Relaxed structures: P42/mnm CrO2(100) on Amm2 BaTiO3(100)

4 cells of CrO2(100) on 3 of BaTiO3(100), with [001] along [010]; the film is strained by −2.7% and −3.3% in the plane and +3.3% along its normal. The learned potential PET-MAD placed the film on the substrate, for up to three pairs of terminations. DFT then relaxed up to 6 Å on each side of the interface, with the rest of the substrate held and the rest of the film rigid, and the same atoms of each slab alone.

The interface (15 Ba, 24 Cr, 93 O and 15 Ti atoms), relaxed in r2SCAN+rVV10:
147
Lattice="-4.0028 4.0134 0 -4.0345 -8.0268 0 0 0 46.08" pbc="T T F"
O -5.98 -5.962 6.74
O -5.97 -1.949 6.74
O -1.956 -1.949 6.74
Ba -8.033 -4.016 6.787
Ba -4.019 -4.016 6.787
Ba -4.009 -0.002 6.787
O -3.964 -5.98 8.646
O -5.99 -3.945 8.646
Ti -6.053 -2.04 8.632
O -3.953 -1.967 8.646
Ti -2.04 -2.04 8.632
O -5.979 0.068 8.646
O -1.966 0.068 8.646
O -3.942 2.046 8.646
Ti -2.029 1.973 8.632
O -5.981 -5.965 10.675
Ba -8.031 -4.01 10.683
Ba -4.018 -4.01 10.683
O -5.971 -1.951 10.675
O -1.958 -1.951 10.675
Ba -4.007 0.003 10.683
O -3.948 -5.971 12.644
O -5.982 -3.932 12.644
Ti -6.067 -2.048 12.644
O -3.937 -1.958 12.644
Ti -2.053 -2.048 12.644
O -5.971 0.081 12.644
O -1.958 0.081 12.644
Ti -2.043 1.965 12.644
O -3.927 2.055 12.644
O -5.981 -5.965 14.63
Ba -8.032 -4.008 14.63
Ba -4.019 -4.008 14.63
O -5.97 -1.952 14.63
O -1.957 -1.952 14.63
Ba -4.008 0.005 14.63
O -3.948 -5.971 16.616
O -5.982 -3.932 16.616
Ti -6.067 -2.048 16.616
O -3.937 -1.958 16.616
Ti -2.053 -2.048 16.616
O -5.971 0.081 16.616
O -1.958 0.081 16.616
Ti -2.043 1.965 16.616
O -3.927 2.055 16.616
O -5.981 -5.965 18.602
Ba -8.032 -4.008 18.602
Ba -4.019 -4.008 18.602
O -5.97 -1.952 18.602
O -1.957 -1.952 18.602
Ba -4.008 0.005 18.602
Ti -6.035 -2.017 20.438
O -3.884 -5.936 20.594
O -5.947 -3.868 20.593
O -4.005 -1.965 20.647
O -5.979 0.014 20.647
O -1.961 0.104 20.637
Ti -2.05 1.958 20.631
O -3.905 2.053 20.637
Ti -2.083 -2.079 20.72
Ba -7.991 -3.967 22.401
O -5.774 -5.758 22.54
O -2.086 -2.081 22.511
Ba -3.956 -3.947 22.84
Ba -4.203 -0.189 22.857
O -6.097 -2.081 23.246
O -1.918 0.092 24.019
O -3.916 2.095 24.019
Ti -2.156 1.853 24.437
Ti -6.534 -2.514 24.976
Ti -1.541 -1.538 24.973
O -4.287 -6.194 25.203
O -6.207 -4.271 25.207
O -3.4 -1.519 25.322
O -5.532 0.618 25.321
O -5.721 -1.702 26.342
O -0.655 -0.653 26.298
O -2.607 1.402 26.257
O -3.723 -3.711 26.533
Cr -1.994 -3.94 26.98
Cr -3.946 -1.981 26.98
Cr -4.989 -6.956 27.109
Cr -6.969 -4.971 27.109
O -7.289 -3.266 27.822
O -2.252 -2.245 27.755
O -4.31 -0.295 27.801
O -5.293 -5.278 27.857
O -1.784 0.236 28.505
O -3.773 2.229 28.506
O -2.767 -4.774 28.562
O -4.782 -2.753 28.562
Cr -4.442 -4.429 29.333
Cr -6.44 -2.419 29.324
Cr -1.45 -1.445 29.302
Cr -3.464 0.548 29.307
O -3.103 -1.098 30.13
O -5.109 0.915 30.129
O -4.105 -6.099 30.154
O -6.11 -4.088 30.154
O -0.586 -0.584 30.733
O -2.587 1.424 30.738
O -3.601 -3.591 30.766
O -5.604 -1.586 30.766
Cr -4.982 -6.969 31.579
Cr -6.982 -4.964 31.579
Cr -3.964 -1.952 31.597
Cr -5.965 0.055 31.596
O -5.369 -5.355 32.475
O -7.37 -3.348 32.475
O -2.351 -2.345 32.475
O -4.353 -0.338 32.475
O -2.859 -4.853 32.954
O -4.861 -2.846 32.954
O -1.843 0.164 32.954
O -3.844 2.17 32.954
Cr -4.456 -4.444 33.852
Cr -6.457 -2.437 33.852
Cr -1.438 -1.434 33.852
Cr -3.439 0.573 33.852
O -4.051 -6.041 34.751
O -6.052 -4.035 34.751
O -3.034 -1.024 34.751
O -5.036 0.982 34.751
O -3.542 -3.533 35.23
O -5.544 -1.526 35.23
O -0.524 -0.523 35.23
O -2.526 1.484 35.23
Cr -4.964 -6.952 36.129
Cr -6.965 -4.945 36.129
Cr -3.947 -1.935 36.129
Cr -5.949 0.071 36.129
O -5.369 -5.355 37.027
O -7.37 -3.348 37.027
O -2.351 -2.345 37.027
O -4.353 -0.338 37.027
O -2.859 -4.853 37.506
O -4.861 -2.846 37.506
O -1.843 0.164 37.506
O -3.844 2.17 37.506
Cr -4.456 -4.444 38.404
Cr -6.457 -2.437 38.404
Cr -1.438 -1.434 38.404
Cr -3.439 0.573 38.404
O -4.051 -6.041 39.303
O -6.052 -4.035 39.303
O -3.034 -1.024 39.303
O -5.036 0.982 39.303

The strained slab of P42/mnm CrO2(100) alone (24 Cr and 48 O atoms), relaxed in r2SCAN+rVV10:
72
Lattice="-4.0028 4.0134 0 -4.0345 -8.0268 0 0 0 26.88" pbc="T T F"
O -3.52 -3.51 6.875
O -5.525 -1.5 6.875
O -0.504 -0.498 6.875
O -2.505 1.508 6.875
Cr -2.126 -4.116 7.82
Cr -4.123 -2.105 7.83
Cr -1.106 0.904 7.83
Cr -3.11 2.908 7.82
O -5.34 -5.322 8.486
O -7.342 -3.315 8.486
O -2.323 -2.311 8.486
O -4.324 -0.305 8.486
O -2.886 -4.875 9.205
O -4.889 -2.87 9.206
O -1.87 0.141 9.207
O -3.871 2.148 9.204
Cr -4.581 -4.566 10.054
Cr -6.585 -2.557 10.054
Cr -1.563 -1.556 10.054
Cr -3.567 0.453 10.053
O -4.234 -6.219 10.847
O -6.233 -4.21 10.847
O -3.215 -1.2 10.847
O -5.219 0.805 10.846
O -3.714 -3.699 11.466
O -5.715 -1.692 11.466
O -0.696 -0.688 11.465
O -2.697 1.317 11.466
Cr -2.087 -4.076 12.324
Cr -4.088 -2.069 12.321
Cr -1.071 0.94 12.324
Cr -3.071 2.949 12.321
O -5.487 -5.467 13.2
O -7.488 -3.46 13.2
O -2.469 -2.457 13.2
O -4.47 -0.45 13.2
O -2.977 -4.965 13.679
O -4.978 -2.958 13.679
O -1.96 0.051 13.679
O -3.962 2.058 13.679
Cr -4.573 -4.556 14.578
Cr -6.575 -2.549 14.578
Cr -1.555 -1.546 14.578
Cr -3.557 0.461 14.578
O -4.168 -6.153 15.476
O -6.17 -4.147 15.476
O -3.152 -1.137 15.476
O -5.153 0.87 15.476
O -3.66 -3.645 15.955
O -5.662 -1.638 15.955
O -0.642 -0.635 15.955
O -2.643 1.372 15.955
Cr -2.064 -4.054 16.854
Cr -4.065 -2.048 16.854
Cr -1.047 0.962 16.854
Cr -3.049 2.969 16.854
O -5.487 -5.467 17.752
O -7.488 -3.46 17.752
O -2.469 -2.457 17.752
O -4.47 -0.45 17.752
O -2.977 -4.965 18.231
O -4.978 -2.958 18.231
O -1.96 0.051 18.231
O -3.962 2.058 18.231
Cr -4.573 -4.556 19.13
Cr -6.575 -2.549 19.13
Cr -1.555 -1.546 19.13
Cr -3.557 0.461 19.13
O -4.168 -6.153 20.028
O -6.17 -4.147 20.028
O -3.152 -1.137 20.028
O -5.153 0.87 20.028

The interface (15 Ba, 24 Cr, 93 O and 15 Ti atoms), relaxed in r2SCAN+rVV10:
147
Lattice="-4.0028 4.0134 0 -4.0345 -8.0268 0 0 0 48" pbc="T T F"
O -3.878 -5.929 7.217
O -5.936 -3.867 7.218
O -3.867 -1.916 7.217
O -5.926 0.146 7.218
O -1.912 0.146 7.218
O -3.857 2.098 7.217
Ti -6.081 -2.063 7.338
Ti -2.068 -2.063 7.338
Ti -2.057 1.95 7.338
Ba -8.029 -4.007 9.135
Ba -4.016 -4.007 9.135
Ba -4.005 0.006 9.135
O -5.973 -5.959 9.217
O -5.963 -1.945 9.217
O -1.949 -1.945 9.217
O -3.927 -5.962 11.203
O -5.971 -3.913 11.204
Ti -6.086 -2.066 11.219
Ti -2.073 -2.066 11.219
O -3.916 -1.949 11.203
O -5.96 0.1 11.204
O -1.947 0.1 11.204
Ti -2.062 1.947 11.219
O -3.906 2.065 11.203
O -5.981 -5.965 13.184
Ba -8.032 -4.008 13.184
Ba -4.019 -4.008 13.184
O -5.97 -1.952 13.184
O -1.957 -1.952 13.184
Ba -4.008 0.005 13.184
O -3.948 -5.971 15.17
O -5.982 -3.932 15.17
Ti -6.067 -2.048 15.17
O -3.937 -1.958 15.17
Ti -2.053 -2.048 15.17
O -5.971 0.081 15.17
O -1.958 0.081 15.17
Ti -2.043 1.965 15.17
O -3.927 2.055 15.17
O -5.981 -5.965 17.156
Ba -8.032 -4.008 17.156
Ba -4.019 -4.008 17.156
O -5.97 -1.952 17.156
O -1.957 -1.952 17.156
Ba -4.008 0.005 17.156
O -3.948 -5.971 19.142
O -5.982 -3.932 19.142
Ti -6.067 -2.048 19.142
O -3.937 -1.958 19.142
Ti -2.053 -2.048 19.142
O -5.971 0.081 19.142
O -1.958 0.081 19.142
Ti -2.043 1.965 19.142
O -3.927 2.055 19.142
O -5.973 -5.957 21.073
Ba -8.02 -3.996 21.142
O -5.975 -1.957 21.078
O -1.963 -1.958 21.066
Ba -4.007 0.006 21.14
Ba -4.014 -4.004 21.155
O -3.962 -1.967 23.138
O -5.981 0.057 23.138
O -1.963 0.065 23.09
O -3.943 2.051 23.09
O -3.963 -5.971 23.163
O -5.982 -3.947 23.163
Ti -6.033 -2.015 23.228
Ti -2.038 -2.033 23.201
Ti -2.037 1.971 23.189
O -6.03 -6.015 25.023
O -1.922 -1.917 24.997
Ba -8.014 -3.991 25.105
O -5.961 -1.942 25.053
Ba -4.077 -4.066 25.197
Ba -4.006 0.007 25.158
O -4.324 -6.38 27.591
O -6.386 -4.31 27.592
O -3.426 -1.382 27.581
O -5.396 0.593 27.582
Cr -5.778 -5.773 28.569
Cr -2.771 -2.772 28.614
Cr -4.786 -0.779 28.642
Cr -7.758 -3.746 28.654
O -1.511 0.459 29.238
O -3.531 2.484 29.237
O -2.55 -4.561 29.28
O -4.548 -2.556 29.278
O -3.982 0.018 29.949
O -5.004 -5.005 29.969
O -7.005 -2.999 29.999
O -1.983 -1.991 29.963
Cr -2.287 -0.299 30.83
Cr -4.294 1.711 30.831
Cr -3.321 -5.319 30.856
Cr -5.311 -3.322 30.855
O -3.657 -3.663 31.634
O -5.665 -1.663 31.639
O -0.637 -0.65 31.622
O -2.638 1.357 31.616
O -3.158 -1.163 32.243
O -5.158 0.842 32.243
O -4.18 -6.187 32.253
O -6.181 -4.18 32.253
Cr -5.809 -5.81 33.108
Cr -7.81 -3.803 33.111
Cr -2.784 -2.794 33.108
Cr -4.789 -0.79 33.103
O -2.405 -4.417 33.983
O -4.406 -2.41 33.983
O -1.388 0.6 33.983
O -3.39 2.606 33.983
O -4.915 -4.919 34.462
O -6.916 -2.912 34.462
O -1.897 -1.909 34.462
O -3.898 0.098 34.462
Cr -3.318 -5.328 35.36
Cr -5.32 -3.321 35.36
Cr -2.302 -0.311 35.36
Cr -4.303 1.695 35.36
O -3.723 -3.731 36.259
O -5.725 -1.724 36.259
O -0.705 -0.721 36.259
O -2.707 1.286 36.259
O -4.232 -6.239 36.738
O -6.233 -4.232 36.738
O -3.215 -1.222 36.738
O -5.216 0.784 36.738
Cr -5.828 -5.83 37.636
Cr -7.829 -3.823 37.636
Cr -2.81 -2.82 37.636
Cr -4.811 -0.813 37.636
O -2.405 -4.417 38.535
O -4.406 -2.41 38.535
O -1.388 0.6 38.535
O -3.39 2.606 38.535
O -4.915 -4.919 39.014
O -6.916 -2.912 39.014
O -1.897 -1.909 39.014
O -3.898 0.098 39.014
Cr -3.318 -5.328 39.912
Cr -5.32 -3.321 39.912
Cr -2.302 -0.311 39.912
Cr -4.303 1.695 39.912
O -3.723 -3.731 40.811
O -5.725 -1.724 40.811
O -0.705 -0.721 40.811
O -2.707 1.286 40.811
